Relaxed point defects in MgIn2N2 (P63/mmc)

Each is one defect in a periodic cell, named by the atoms that it adds and removes. Nearby atoms may have rearranged, and its site needn't be the most stable one. Unless it was free, the lattice is the bulk crystal's, which may come from another functional.

One Mg vacancy (In36Mg17N36, charge -2), loosely relaxed in r2SCAN:
89
Lattice="9.9135 0 0 4.9568 8.5853 0 0 0 15.3785" pbc="T T T"
Mg 9.908 5.727 0.006
N 3.302 1.906 1.291
N 6.601 1.906 1.293
N 9.905 2.039 1.346
N 4.953 4.761 1.293
N 8.26 4.768 1.299
N 11.564 4.766 1.292
N 6.713 7.558 1.347
N 9.908 7.63 1.293
N 13.107 7.567 1.347
In 1.584 0.915 2.318
In 8.316 0.917 2.326
In 4.949 6.74 2.326
In 4.951 0.947 2.418
In 3.296 3.814 2.418
In 6.61 3.815 2.417
In 9.912 3.851 2.473
In 8.287 6.657 2.47
In 11.532 6.657 2.465
In 1.644 0.948 5.196
In 4.952 0.944 5.249
In 8.261 0.947 5.2
In 3.294 3.814 5.248
In 4.952 6.679 5.199
In 6.61 3.815 5.25
In 9.91 3.815 5.27
In 8.26 6.673 5.271
In 11.557 6.671 5.267
N 3.295 1.901 6.386
N 6.611 1.901 6.385
N 9.911 1.896 6.39
N 4.952 4.773 6.384
N 8.256 4.766 6.416
N 11.565 4.766 6.417
N 6.599 7.633 6.39
N 9.91 7.631 6.417
N 13.219 7.631 6.388
Mg 3.289 0 7.688
Mg 1.646 2.848 7.688
Mg 8.268 2.848 7.687
Mg 4.956 2.861 7.672
Mg 6.602 5.737 7.686
Mg 9.914 5.724 7.701
Mg 13.224 5.738 7.687
Mg 4.957 8.584 7.688
Mg 11.581 8.584 7.688
N 1.651 0.953 8.987
N 4.959 0.955 8.958
N 8.27 0.952 8.986
N 3.306 3.819 8.958
N 6.613 3.819 8.958
N 9.917 3.812 8.99
N 4.959 6.688 8.985
N 8.259 6.683 8.99
N 11.575 6.684 8.988
In 3.312 1.913 10.109
In 6.61 1.913 10.106
In 4.961 4.77 10.106
In 8.259 4.769 10.125
In 11.575 4.771 10.125
In 9.918 7.641 10.125
In 9.918 1.907 10.175
In 6.609 7.637 10.176
In 13.225 7.637 10.179
In 3.338 1.93 12.905
In 6.579 1.929 12.901
In 4.957 4.737 12.899
In 9.915 1.845 13.042
In 8.256 4.771 12.955
In 11.573 4.771 12.954
In 9.918 7.641 12.955
In 6.556 7.667 13.047
In 13.283 7.671 13.054
N 1.761 1.02 14.024
N 8.153 1.028 14.025
N 4.964 6.548 14.026
N 4.959 0.956 14.08
N 3.306 3.82 14.078
N 6.607 3.818 14.074
N 9.915 3.824 14.078
N 8.271 6.678 14.08
N 11.566 6.678 14.082
Mg 3.271 0.001 15.377
Mg 6.642 0.005 15.376
Mg 8.28 2.833 15.374
Mg 11.542 2.836 15.376
Mg 4.957 2.861 15.366
Mg 13.23 5.749 15.374
Mg 6.584 5.752 15.375

One Mg vacancy (In36Mg17N36, charge -1, atomic moments summing to 0.7 μB), loosely relaxed in r2SCAN:
89
Lattice="9.9135 0 0 4.9568 8.5853 0 0 0 15.3785" pbc="T T T"
Mg 3.269 -0.001 0.001
Mg 8.281 2.829 -0.001
Mg 11.544 2.835 0.001
Mg 9.906 5.722 0.007
N 3.296 1.9 1.288
N 6.597 1.898 1.294
N 9.9 2.03 1.345
N 4.945 4.76 1.295
N 8.254 4.763 1.298
N 11.553 4.76 1.293
N 6.708 7.555 1.346
N 9.901 7.621 1.293
N 13.101 7.561 1.347
In 1.579 0.91 2.334
In 8.303 0.915 2.344
In 4.945 6.726 2.347
In 4.941 0.942 2.426
In 3.289 3.803 2.427
In 6.601 3.807 2.426
In 9.898 3.84 2.484
In 8.277 6.645 2.483
In 11.512 6.642 2.474
In 1.644 0.948 5.201
In 8.26 0.949 5.207
In 4.953 6.676 5.208
In 4.95 0.944 5.254
In 3.294 3.813 5.253
In 6.609 3.815 5.252
In 9.908 3.814 5.275
In 8.259 6.672 5.275
In 11.556 6.67 5.275
N 3.294 1.901 6.384
N 6.61 1.901 6.382
N 9.91 1.896 6.388
N 4.952 4.772 6.382
N 8.256 4.765 6.413
N 11.564 4.765 6.414
N 6.599 7.633 6.387
N 9.91 7.63 6.414
N 13.218 7.631 6.384
Mg 0 0 7.686
Mg 3.29 0.001 7.686
Mg 1.646 2.849 7.686
Mg 8.267 2.85 7.685
Mg 4.956 2.861 7.669
Mg 6.602 5.736 7.685
Mg 9.913 5.724 7.702
Mg 13.223 5.736 7.686
Mg 11.58 8.584 7.686
N 1.652 0.955 8.988
N 4.96 0.956 8.958
N 8.27 0.953 8.984
N 3.306 3.82 8.958
N 6.614 3.82 8.957
N 9.916 3.812 8.989
N 4.959 6.689 8.983
N 8.259 6.684 8.989
N 11.576 6.685 8.987
In 3.313 1.915 10.096
In 6.61 1.914 10.094
In 4.961 4.771 10.094
In 8.259 4.771 10.117
In 11.575 4.772 10.116
In 9.919 7.642 10.116
In 9.917 1.908 10.163
In 6.609 7.637 10.163
In 13.225 7.637 10.17
In 3.357 1.944 12.901
In 6.591 1.94 12.895
In 4.971 4.746 12.892
In 8.268 4.779 12.95
In 11.579 4.783 12.949
In 9.923 1.86 13.027
In 9.928 7.643 12.95
In 6.567 7.67 13.031
In 13.29 7.675 13.042
N 1.767 1.025 14.03
N 8.16 1.03 14.03
N 4.969 6.556 14.03
N 4.967 0.964 14.083
N 3.315 3.826 14.082
N 6.614 3.823 14.077
N 9.924 3.824 14.08
N 8.272 6.687 14.081
N 11.573 6.685 14.087
Mg 6.643 0.003 15.377
Mg 4.96 2.865 15.368
Mg 6.585 5.756 15.376
Mg 13.233 5.751 15.375

One In vacancy (In35Mg18N36, charge +1, atomic moments summing to 1.4 μB), loosely relaxed in r2SCAN:
89
Lattice="9.9135 0 0 4.9568 8.5853 0 0 0 15.3785" pbc="T T T"
Mg 4.956 2.867 0.006
Mg 3.309 5.719 0.007
Mg 6.605 5.72 0.007
Mg 8.278 8.57 -0.002
Mg 11.545 8.572 0.001
Mg 1.722 2.901 0.06
Mg 8.189 2.899 0.059
Mg 4.954 8.503 0.058
N 3.301 1.907 1.288
N 6.604 1.906 1.287
N 9.91 1.904 1.263
N 4.953 4.766 1.298
N 8.255 4.766 1.29
N 11.565 4.765 1.289
N 6.604 7.625 1.289
N 9.91 7.628 1.274
N 13.215 7.626 1.287
In 4.951 0.95 2.425
In 1.645 0.951 2.434
In 8.259 0.951 2.435
In 9.908 3.807 2.435
In 8.257 6.673 2.427
In 11.56 6.672 2.426
In 3.308 3.815 2.463
In 6.595 3.815 2.46
In 4.951 6.663 2.459
In 4.948 0.957 5.235
In 8.248 6.667 5.231
In 11.565 6.665 5.234
In 1.645 0.949 5.256
In 8.254 0.947 5.258
In 3.29 3.806 5.286
In 6.606 3.806 5.283
In 9.907 3.807 5.254
In 4.949 6.676 5.281
N 3.304 1.889 6.396
N 6.593 1.891 6.388
N 9.906 1.902 6.385
N 4.95 4.764 6.406
N 8.263 4.775 6.386
N 11.549 4.776 6.395
N 6.616 7.627 6.385
N 9.91 7.628 6.369
N 13.197 7.622 6.387
Mg 9.902 5.768 7.641
Mg 8.294 8.551 7.639
Mg 11.535 8.565 7.636
Mg 9.916 0.078 7.743
Mg 8.332 2.825 7.744
Mg 11.486 2.817 7.749
Mg 4.955 2.856 7.7
Mg 6.612 5.724 7.694
Mg 13.213 5.724 7.699
N 1.72 0.931 8.895
N 8.205 0.923 8.901
N 9.926 3.887 8.894
N 4.963 0.968 9.011
N 3.315 3.822 8.991
N 6.621 3.821 8.981
N 4.965 6.687 8.981
N 8.271 6.686 8.983
N 11.578 6.678 9.007
In 3.259 1.92 10.111
In 6.672 1.92 10.109
In 8.29 4.747 10.098
In 11.552 4.729 10.108
In 4.969 4.778 10.118
In 9.922 7.638 10.123
In 6.602 7.67 10.099
In 13.255 7.68 10.108
In 3.325 1.929 12.92
In 6.597 1.93 12.919
In 4.962 4.773 12.942
In 8.24 4.786 12.919
In 11.594 4.781 12.921
In 6.61 7.606 12.918
In 9.919 7.635 12.927
In 13.23 7.61 12.92
In 9.92 1.912 13.244
N 1.679 0.937 14.062
N 8.242 0.943 14.064
N 4.96 0.962 14.064
N 3.306 3.817 14.086
N 6.616 3.818 14.086
N 9.913 3.849 14.062
N 4.961 6.683 14.087
N 8.264 6.68 14.072
N 11.573 6.679 14.066
Mg 9.91 5.745 15.377

One In vacancy (In35Mg18N36, charge -1), loosely relaxed in r2SCAN:
89
Lattice="9.9135 0 0 4.9568 8.5853 0 0 0 15.3785" pbc="T T T"
Mg 1.713 2.895 0.05
Mg 8.197 2.895 0.049
Mg 6.606 5.721 0
Mg 4.954 8.511 0.049
N 3.299 1.903 1.284
N 6.607 1.904 1.284
N 9.91 1.904 1.273
N 4.953 4.765 1.29
N 8.259 4.767 1.285
N 11.562 4.765 1.284
N 6.607 7.628 1.284
N 9.91 7.628 1.265
N 13.214 7.628 1.284
In 4.952 0.947 2.431
In 1.646 0.951 2.448
In 8.259 0.951 2.449
In 9.909 3.808 2.448
In 8.26 6.674 2.434
In 11.558 6.674 2.431
In 3.308 3.814 2.46
In 6.596 3.815 2.461
In 4.952 6.663 2.46
In 4.953 0.95 5.242
In 8.26 6.675 5.241
In 11.561 6.674 5.242
In 1.652 0.952 5.28
In 8.257 0.95 5.283
In 3.298 3.812 5.287
In 6.612 3.809 5.288
In 9.91 3.816 5.28
In 4.954 6.681 5.288
N 3.32 1.904 6.364
N 6.587 1.901 6.361
N 9.912 1.907 6.389
N 4.956 4.768 6.403
N 8.254 4.785 6.365
N 11.569 4.783 6.364
N 6.62 7.617 6.364
N 9.912 7.63 6.384
N 13.202 7.613 6.36
Mg 6.614 0.001 7.688
Mg 4.959 2.847 7.713
Mg 6.622 5.732 7.712
Mg 9.91 5.728 7.688
Mg 13.206 5.732 7.712
Mg 8.261 8.581 7.687
Mg 9.921 0.15 7.835
Mg 8.394 2.796 7.833
Mg 11.448 2.796 7.824
N 1.76 0.895 8.861
N 8.16 0.896 8.862
N 9.916 3.94 8.86
N 4.959 0.976 9.017
N 3.313 3.821 8.991
N 6.607 3.82 8.988
N 4.958 6.674 8.986
N 8.253 6.674 9.002
N 11.584 6.669 9.014
In 3.223 1.888 10.077
In 6.697 1.889 10.079
In 8.323 4.718 10.076
In 11.507 4.711 10.077
In 4.96 4.773 10.112
In 9.918 7.635 10.093
In 6.593 7.712 10.076
In 13.243 7.716 10.08
In 3.324 1.928 12.901
In 6.595 1.93 12.9
In 4.958 4.771 12.937
In 8.236 4.786 12.902
In 11.594 4.781 12.902
In 6.608 7.602 12.902
In 9.917 7.632 12.908
In 13.23 7.606 12.901
In 9.918 1.911 13.219
N 1.671 0.939 14.07
N 8.246 0.944 14.07
N 4.959 0.959 14.067
N 3.303 3.815 14.093
N 6.613 3.816 14.093
N 9.911 3.84 14.071
N 4.959 6.68 14.093
N 8.262 6.679 14.078
N 11.572 6.679 14.071
Mg 4.955 2.865 15.375
Mg 3.307 5.719 15.377
Mg 9.91 5.746 15.371
Mg 8.279 8.569 15.37
Mg 11.545 8.572 15.373

One In vacancy (In35Mg18N36, charge -3), loosely relaxed in r2SCAN:
89
Lattice="9.9135 0 0 4.9568 8.5853 0 0 0 15.3785" pbc="T T T"
N 3.302 1.906 1.301
N 6.604 1.905 1.303
N 9.91 1.904 1.306
N 4.953 4.766 1.284
N 8.255 4.765 1.303
N 11.565 4.765 1.301
N 6.604 7.626 1.303
N 9.909 7.627 1.284
N 13.214 7.625 1.303
In 1.649 0.95 2.442
In 4.951 0.946 2.426
In 8.256 0.949 2.443
In 3.303 3.812 2.436
In 6.603 3.812 2.438
In 9.91 3.811 2.443
In 4.953 6.672 2.438
In 8.259 6.674 2.428
In 11.558 6.674 2.428
In 4.951 0.95 5.244
In 8.258 6.673 5.242
In 11.56 6.672 5.243
In 1.65 0.948 5.288
In 8.253 0.948 5.287
In 3.301 3.813 5.281
In 6.607 3.811 5.282
In 9.909 3.814 5.288
In 4.953 6.676 5.281
N 3.318 1.907 6.366
N 6.584 1.903 6.362
N 9.909 1.903 6.399
N 4.954 4.767 6.412
N 8.249 4.784 6.365
N 11.572 4.781 6.366
N 6.618 7.61 6.364
N 9.91 7.628 6.386
N 13.202 7.609 6.361
Mg 4.96 2.843 7.732
Mg 6.627 5.734 7.731
Mg 9.914 5.738 7.705
Mg 13.204 5.737 7.732
Mg 8.273 8.578 7.705
Mg 11.557 8.58 7.705
Mg 11.451 2.797 7.844
Mg 9.918 0.153 7.858
Mg 8.394 2.792 7.854
N 1.774 0.888 8.848
N 9.916 3.955 8.847
N 8.146 0.887 8.852
N 4.958 0.969 9.012
N 3.31 3.819 9.002
N 6.61 3.816 8.995
N 4.958 6.679 8.993
N 8.252 6.673 9.004
N 11.578 6.672 9.01
In 3.217 1.882 10.109
In 6.7 1.883 10.11
In 8.333 4.709 10.106
In 11.499 4.708 10.108
In 4.962 4.773 10.13
In 9.914 7.632 10.115
In 6.592 7.725 10.106
In 13.241 7.723 10.11
In 9.919 1.913 12.705
In 3.284 1.901 12.93
In 6.637 1.904 12.929
In 4.961 4.773 12.934
In 8.287 4.753 12.929
In 11.548 4.757 12.93
In 9.915 7.632 12.943
In 6.607 7.662 12.929
In 13.228 7.66 12.929
N 1.678 0.942 14.134
N 8.24 0.942 14.132
N 4.961 0.959 14.094
N 3.308 3.818 14.085
N 6.611 3.818 14.089
N 9.916 3.844 14.135
N 4.959 6.679 14.09
N 8.259 6.676 14.09
N 11.573 6.679 14.094
Mg 9.915 0.046 15.327
Mg 8.302 2.84 15.328
Mg 11.529 2.841 15.329
Mg 3.295 0.007 15.36
Mg 6.621 0.006 15.359
Mg 4.958 2.858 15.359
Mg 6.613 5.726 15.357
Mg 9.915 5.711 15.362
Mg 13.216 5.726 15.359

One In vacancy (In35Mg18N36, charge -2, atomic moments summing to 0.6 μB), relaxed in r2SCAN:
89
Lattice="9.9135 0 0 4.9568 8.5853 0 0 0 15.3785" pbc="T T T"
Mg 1.659 2.865 -0.001
Mg 8.253 2.865 -0.001
Mg 4.956 8.575 -0.001
N 3.298 1.907 1.29
N 6.607 1.906 1.29
N 9.909 1.903 1.3
N 4.953 4.766 1.288
N 8.257 4.764 1.291
N 11.563 4.762 1.29
N 6.604 7.628 1.29
N 9.91 7.628 1.272
N 13.217 7.628 1.29
In 1.648 0.95 2.447
In 4.952 0.947 2.426
In 8.256 0.948 2.447
In 3.304 3.813 2.449
In 6.601 3.813 2.449
In 9.91 3.81 2.448
In 4.953 6.669 2.449
In 8.26 6.675 2.427
In 11.559 6.674 2.427
In 4.952 0.95 5.24
In 8.258 6.674 5.239
In 11.56 6.673 5.239
In 1.651 0.95 5.286
In 8.254 0.949 5.285
In 3.299 3.811 5.282
In 6.61 3.809 5.284
In 9.91 3.815 5.286
In 4.953 6.68 5.283
N 3.319 1.904 6.366
N 6.584 1.901 6.362
N 9.909 1.905 6.397
N 4.955 4.767 6.407
N 8.251 4.785 6.365
N 11.571 4.783 6.366
N 6.619 7.613 6.365
N 9.91 7.629 6.384
N 13.2 7.611 6.361
Mg 4.96 2.845 7.722
Mg 6.625 5.733 7.721
Mg 9.912 5.731 7.696
Mg 13.205 5.735 7.722
Mg 8.265 8.58 7.696
Mg 11.565 8.584 7.695
Mg 9.919 0.153 7.848
Mg 8.394 2.793 7.846
Mg 11.449 2.797 7.836
N 1.767 0.891 8.858
N 8.153 0.892 8.861
N 9.916 3.948 8.857
N 4.958 0.973 9.017
N 3.312 3.82 8.996
N 6.609 3.819 8.992
N 4.959 6.677 8.991
N 8.252 6.673 9.006
N 11.582 6.671 9.014
In 3.221 1.888 10.096
In 6.696 1.887 10.097
In 8.326 4.714 10.095
In 11.506 4.71 10.095
In 4.961 4.773 10.122
In 9.916 7.634 10.106
In 6.593 7.716 10.095
In 13.243 7.717 10.097
In 3.304 1.914 12.915
In 6.617 1.916 12.913
In 4.96 4.772 12.933
In 8.263 4.769 12.918
In 11.57 4.768 12.917
In 6.608 7.633 12.917
In 9.917 7.634 12.924
In 13.228 7.635 12.915
In 9.918 1.911 12.963
N 1.664 0.949 14.1
N 4.961 0.96 14.079
N 8.254 0.95 14.098
N 3.306 3.816 14.088
N 6.612 3.816 14.089
N 9.915 3.828 14.101
N 4.959 6.679 14.09
N 8.262 6.679 14.083
N 11.572 6.679 14.081
Mg 4.956 2.863 15.367
Mg 3.306 5.721 15.368
Mg 6.608 5.722 15.367
Mg 9.913 5.725 15.364
Mg 8.263 8.583 15.362
Mg 11.565 8.584 15.363

One N vacancy (In36Mg18N35, charge +1), loosely relaxed in r2SCAN:
89
Lattice="9.9135 0 0 4.9568 8.5853 0 0 0 15.3785" pbc="T T T"
Mg 3.292 0.003 0.012
Mg 6.616 0.004 0.01
Mg 9.899 5.719 0.012
N 3.266 1.915 1.306
N 6.64 1.92 1.304
N 11.553 4.74 1.302
N 4.949 4.767 1.283
N 8.255 4.752 1.281
N 6.585 7.639 1.279
N 9.91 7.634 1.298
N 13.238 7.654 1.3
In 1.594 0.978 2.431
In 4.954 0.955 2.441
In 8.31 0.984 2.435
In 9.905 3.758 2.43
In 8.255 6.679 2.44
In 11.561 6.679 2.441
In 3.308 3.821 2.467
In 6.597 3.828 2.461
In 4.956 6.665 2.458
In 1.646 0.951 5.261
In 4.952 0.955 5.258
In 8.254 0.951 5.264
In 3.298 3.813 5.27
In 6.604 3.814 5.267
In 9.906 3.813 5.261
In 4.952 6.676 5.268
In 8.255 6.676 5.258
In 11.561 6.675 5.258
N 3.301 1.904 6.396
N 6.602 1.908 6.397
N 9.908 1.907 6.398
N 4.952 4.768 6.402
N 8.257 4.772 6.397
N 11.559 4.771 6.396
N 6.606 7.63 6.398
N 9.909 7.631 6.388
N 13.211 7.627 6.397
Mg 3.302 0.001 7.688
Mg 6.605 0.001 7.688
Mg 9.911 0.006 7.69
Mg 4.955 2.859 7.688
Mg 8.263 2.86 7.689
Mg 11.557 2.86 7.69
Mg 6.609 5.727 7.688
Mg 9.911 5.725 7.686
Mg 13.213 5.727 7.688
N 1.65 0.959 8.989
N 4.956 0.954 8.987
N 8.262 0.958 8.988
N 3.303 3.818 8.983
N 6.61 3.818 8.985
N 9.913 3.817 8.989
N 4.957 6.683 8.985
N 8.262 6.681 8.986
N 11.563 6.681 8.986
In 3.303 1.911 10.114
In 6.611 1.91 10.113
In 9.913 1.912 10.134
In 4.957 4.774 10.105
In 8.264 4.772 10.113
In 11.565 4.772 10.113
In 6.61 7.637 10.113
In 9.914 7.634 10.127
In 13.218 7.637 10.113
In 3.307 1.896 12.927
In 6.604 1.895 12.924
In 4.956 4.773 12.897
In 8.273 4.787 12.926
In 11.552 4.789 12.928
In 6.626 7.641 12.925
In 13.203 7.642 12.925
In 9.912 1.912 12.969
In 9.916 7.638 12.955
N 4.957 6.661 14.05
N 1.636 0.964 14.139
N 4.955 0.967 14.097
N 8.271 0.965 14.131
N 3.317 3.829 14.054
N 6.591 3.828 14.051
N 9.91 3.803 14.14
N 8.256 6.679 14.092
N 11.573 6.679 14.097
Mg 1.811 2.96 15.291
Mg 8.098 2.962 15.292
Mg 4.963 8.397 15.293
Mg 4.956 2.886 15.353
Mg 3.318 5.716 15.356
Mg 6.597 5.72 15.361

One N vacancy (In36Mg18N35, charge +3), loosely relaxed in r2SCAN:
89
Lattice="9.9135 0 0 4.9568 8.5853 0 0 0 15.3785" pbc="T T T"
N 3.26 1.915 1.294
N 6.645 1.916 1.293
N 8.27 4.735 1.286
N 11.548 4.731 1.294
N 4.953 4.769 1.27
N 9.907 7.632 1.283
N 6.578 7.661 1.284
N 13.237 7.662 1.29
In 4.952 0.953 2.42
In 4.951 6.657 2.449
In 8.258 6.681 2.428
In 11.557 6.678 2.423
In 1.758 0.887 2.511
In 8.139 0.885 2.519
In 3.318 3.824 2.453
In 6.588 3.826 2.452
In 9.907 3.944 2.511
In 1.656 0.947 5.339
In 4.951 0.949 5.264
In 8.242 0.944 5.341
In 3.307 3.818 5.262
In 6.597 3.817 5.261
In 9.908 3.826 5.338
In 4.95 6.668 5.262
In 8.257 6.678 5.259
In 11.557 6.677 5.262
N 3.304 1.911 6.395
N 6.597 1.912 6.398
N 9.908 1.907 6.377
N 4.954 4.769 6.391
N 8.252 4.774 6.393
N 11.567 4.772 6.393
N 6.606 7.624 6.394
N 9.908 7.63 6.378
N 13.213 7.622 6.398
Mg 1.678 2.88 7.727
Mg 4.954 2.868 7.696
Mg 8.234 2.875 7.726
Mg 3.307 5.722 7.696
Mg 6.604 5.725 7.697
Mg 9.912 5.74 7.709
Mg 4.952 8.561 7.726
Mg 8.273 8.579 7.711
Mg 11.549 8.579 7.712
N 1.647 0.958 8.976
N 4.955 0.953 8.983
N 8.265 0.96 8.977
N 3.303 3.818 8.978
N 6.61 3.82 8.979
N 9.911 3.814 8.977
N 4.958 6.682 8.979
N 8.26 6.68 8.981
N 11.563 6.681 8.982
In 3.305 1.911 10.114
In 6.609 1.909 10.111
In 9.914 1.912 10.133
In 4.956 4.772 10.105
In 8.263 4.775 10.114
In 11.565 4.774 10.113
In 6.612 7.636 10.114
In 9.912 7.633 10.131
In 13.216 7.637 10.112
In 3.306 1.895 12.916
In 6.606 1.896 12.913
In 4.956 4.774 12.878
In 8.275 4.788 12.918
In 11.55 4.788 12.919
In 6.627 7.64 12.919
In 9.914 7.637 12.944
In 13.203 7.643 12.916
In 9.912 1.913 12.962
N 3.322 3.832 14.039
N 6.588 3.832 14.038
N 4.957 6.656 14.038
N 4.955 0.969 14.087
N 8.28 0.971 14.142
N 8.254 6.678 14.092
N 11.573 6.678 14.089
N 1.625 0.972 14.151
N 9.911 3.79 14.153
Mg 4.958 2.895 15.32
Mg 1.831 2.97 15.259
Mg 8.081 2.968 15.259
Mg 3.326 5.711 15.323
Mg 6.588 5.715 15.327
Mg 4.957 8.38 15.259
Mg 3.299 0.002 15.355
Mg 6.612 0.004 15.351
Mg 9.903 5.726 15.357

One N vacancy (In36Mg18N35, charge +2, atomic moments summing to 0.6 μB), relaxed in r2SCAN:
89
Lattice="9.9135 0 0 4.9568 8.5853 0 0 0 15.3785" pbc="T T T"
N 3.263 1.915 1.302
N 6.643 1.918 1.301
N 8.261 4.744 1.284
N 11.55 4.736 1.299
N 4.95 4.768 1.276
N 6.582 7.649 1.282
N 9.909 7.633 1.291
N 13.239 7.658 1.296
In 4.953 0.951 2.434
In 8.258 6.681 2.436
In 11.558 6.68 2.435
In 1.666 0.938 2.468
In 8.236 0.941 2.476
In 3.312 3.823 2.461
In 6.591 3.828 2.456
In 9.905 3.841 2.468
In 4.954 6.66 2.454
In 1.655 0.947 5.298
In 4.952 0.95 5.256
In 8.244 0.945 5.299
In 3.302 3.815 5.265
In 6.6 3.816 5.265
In 9.907 3.823 5.298
In 4.951 6.671 5.264
In 8.258 6.677 5.253
In 11.558 6.677 5.254
N 3.304 1.906 6.395
N 6.599 1.908 6.398
N 9.908 1.906 6.38
N 4.952 4.768 6.397
N 8.255 4.774 6.395
N 11.563 4.773 6.394
N 6.607 7.626 6.395
N 9.909 7.63 6.385
N 13.211 7.624 6.398
Mg 1.668 2.873 7.71
Mg 4.955 2.862 7.69
Mg 8.243 2.87 7.71
Mg 6.608 5.726 7.691
Mg 9.911 5.736 7.7
Mg 13.215 5.726 7.69
Mg 4.953 8.571 7.71
Mg 8.269 8.581 7.7
Mg 11.552 8.58 7.702
N 1.648 0.959 8.981
N 4.955 0.952 8.987
N 8.265 0.959 8.981
N 3.301 3.817 8.98
N 6.611 3.818 8.982
N 9.913 3.814 8.982
N 4.957 6.682 8.982
N 8.261 6.681 8.986
N 11.562 6.681 8.986
In 3.304 1.91 10.117
In 6.61 1.909 10.114
In 9.914 1.911 10.136
In 4.956 4.772 10.106
In 8.263 4.774 10.116
In 11.565 4.774 10.116
In 6.61 7.637 10.116
In 9.913 7.633 10.133
In 13.216 7.637 10.115
In 3.307 1.894 12.92
In 6.606 1.896 12.918
In 4.955 4.774 12.884
In 8.274 4.789 12.92
In 11.551 4.788 12.922
In 6.627 7.642 12.921
In 13.202 7.643 12.92
In 9.912 1.912 12.964
In 9.915 7.638 12.951
N 3.32 3.83 14.046
N 6.589 3.832 14.044
N 4.957 6.658 14.043
N 1.631 0.968 14.144
N 4.956 0.969 14.093
N 8.276 0.967 14.137
N 9.91 3.797 14.146
N 8.255 6.679 14.092
N 11.573 6.678 14.093
Mg 4.957 2.893 15.336
Mg 1.821 2.965 15.277
Mg 8.088 2.968 15.279
Mg 3.324 5.714 15.338
Mg 6.591 5.718 15.343
Mg 4.959 8.387 15.279
Mg 3.297 0.002 15.373
Mg 6.614 0.006 15.371
Mg 9.905 5.724 15.375

One interstitial Mg atom (In36Mg19N36, charge +2), loosely relaxed in r2SCAN:
91
Lattice="9.9135 0 0 4.9568 8.5853 0 0 0 15.3785" pbc="T T T"
Mg 1.65 0.938 0.426
N 9.976 1.834 1.336
N 3.224 1.852 1.327
N 6.603 1.898 1.296
N 4.947 4.764 1.295
N 8.263 4.763 1.291
N 11.559 4.807 1.318
N 9.952 7.598 1.324
N 13.163 7.595 1.329
N 6.597 7.708 1.342
In 3.295 3.799 2.447
In 6.603 3.809 2.449
In 9.91 3.797 2.444
In 4.944 0.947 2.45
In 8.249 0.942 2.46
In 4.948 6.668 2.455
In 8.255 6.669 2.45
In 11.555 6.664 2.488
In 1.639 0.938 2.865
In 4.952 0.953 5.272
In 8.26 0.952 5.273
In 3.303 3.809 5.269
In 6.605 3.812 5.265
In 9.909 3.809 5.267
In 4.956 6.673 5.273
In 8.255 6.672 5.27
In 11.563 6.673 5.281
In 1.65 0.95 5.521
N 3.336 1.925 6.449
N 6.607 1.903 6.391
N 9.877 1.927 6.448
N 4.952 4.767 6.391
N 8.261 4.766 6.391
N 11.564 4.76 6.395
N 6.608 7.585 6.449
N 9.907 7.63 6.396
N 13.22 7.63 6.397
Mg 6.608 0.01 7.685
Mg 4.96 2.863 7.694
Mg 8.26 2.864 7.695
Mg 11.567 2.909 7.734
Mg 3.314 5.717 7.686
Mg 6.609 5.72 7.697
Mg 9.904 5.716 7.685
Mg 8.303 8.562 7.735
Mg 14.83 8.562 7.737
N 1.656 0.957 8.992
N 4.966 0.956 8.983
N 8.258 0.955 8.985
N 3.311 3.824 8.984
N 6.612 3.818 8.985
N 9.915 3.822 8.986
N 4.957 6.676 8.987
N 8.266 6.676 8.986
N 11.567 6.679 8.957
In 3.314 1.914 10.113
In 6.613 1.911 10.117
In 9.913 1.913 10.115
In 4.961 4.774 10.118
In 8.266 4.773 10.117
In 11.569 4.78 10.086
In 6.613 7.631 10.12
In 9.924 7.63 10.085
In 13.213 7.63 10.087
In 11.572 4.819 12.843
In 9.957 7.614 12.843
In 13.19 7.617 12.85
In 3.348 1.934 12.911
In 6.619 1.913 12.918
In 9.891 1.93 12.917
In 4.967 4.784 12.921
In 8.266 4.777 12.922
In 6.614 7.615 12.922
N 1.669 0.979 13.882
N 4.989 0.937 14.066
N 8.244 0.938 14.071
N 6.613 3.82 14.077
N 9.926 3.849 14.066
N 3.307 3.854 14.064
N 4.935 6.681 14.075
N 8.293 6.677 14.068
N 11.57 6.681 14.06
Mg 11.579 3.354 15.261
Mg 8.712 8.34 15.272
Mg 14.415 8.337 15.297
Mg 6.605 0.006 15.371
Mg 4.987 2.879 15.366
Mg 8.236 2.874 15.369
Mg 3.311 5.716 15.37
Mg 6.61 5.702 15.374
Mg 9.911 5.714 15.369
